Relaxed crystal structures

La3Ni7B2 (R-3m), relaxed in r2SCAN:
{"group": "R-3m", "cell": {"a": 5.211, "c": 21.644}, "sites": [["La", "3a", 0, 0, 0], ["La", "6c", 0, 0, 0.1459], ["Ni", "3b", 0, 0, 0.5], ["Ni", "18h", 0.1631, 0.8369, 0.3978], ["B", "6c", 0, 0, 0.33]]}

CaNi3 (R-3m), relaxed in PBEsol:
{"group": "R-3m", "cell": {"a": 4.917, "c": 23.875}, "sites": [["Ca", "3a", 0, 0, 0], ["Ca", "6c", 0, 0, 0.1403], ["Ni", "3b", 0, 0, 0.5], ["Ni", "6c", 0, 0, 0.3324], ["Ni", "18h", 0.1657, 0.8343, 0.4141]]}

SrNi3 (R-3m), relaxed in r2SCAN:
{"group": "R-3m", "cell": {"a": 5.107, "c": 24.518}, "sites": [["Sr", "3a", 0, 0, 0], ["Sr", "6c", 0, 0, 0.1401], ["Ni", "3b", 0, 0, 0.5], ["Ni", "6c", 0, 0, 0.3311], ["Ni", "18h", 0.163, 0.837, 0.4116]]}

Li2Sr3Ni7 (R-3m), no spin, relaxed in r2SCAN:
{"group": "R-3m", "cell": {"a": 5.142, "c": 25.018}, "sites": [["Sr", "3a", 0, 0, 0], ["Sr", "6c", 0, 0, 0.1395], ["Ni", "3b", 0, 0, 0.5], ["Li", "6c", 0, 0, 0.3339], ["Ni", "18h", 0.1645, 0.8355, 0.4166]]}

Ca3Co2Ni7 (R-3m), relaxed in r2SCAN:
{"group": "R-3m", "cell": {"a": 5.02, "c": 23.806}, "sites": [["Ca", "3a", 0, 0, 0], ["Ca", "6c", 0, 0, 0.1403], ["Ni", "3b", 0, 0, 0.5], ["Co", "6c", 0, 0, 0.3308], ["Ni", "18h", 0.1632, 0.8368, 0.4129]]}

LiCaNi4 (R-3m), no spin, relaxed in r2SCAN:
{"group": "R-3m", "cell": {"a": 4.867, "c": 23.669}, "sites": [["Ni", "3a", 0, 0, 0], ["Ni", "3b", 0, 0, 0.5], ["Li", "6c", 0, 0, 0.3184], ["Ca", "6c", 0, 0, 0.1932], ["Ni", "18h", 0.1683, 0.8317, 0.0794]]}

Ca3Ni7Cu2 (R-3m), relaxed in r2SCAN:
{"group": "R-3m", "cell": {"a": 4.975, "c": 24.143}, "sites": [["Ca", "3a", 0, 0, 0], ["Ca", "6c", 0, 0, 0.1404], ["Ni", "3b", 0, 0, 0.5], ["Cu", "6c", 0, 0, 0.3329], ["Ni", "18h", 0.166, 0.834, 0.4157]]}
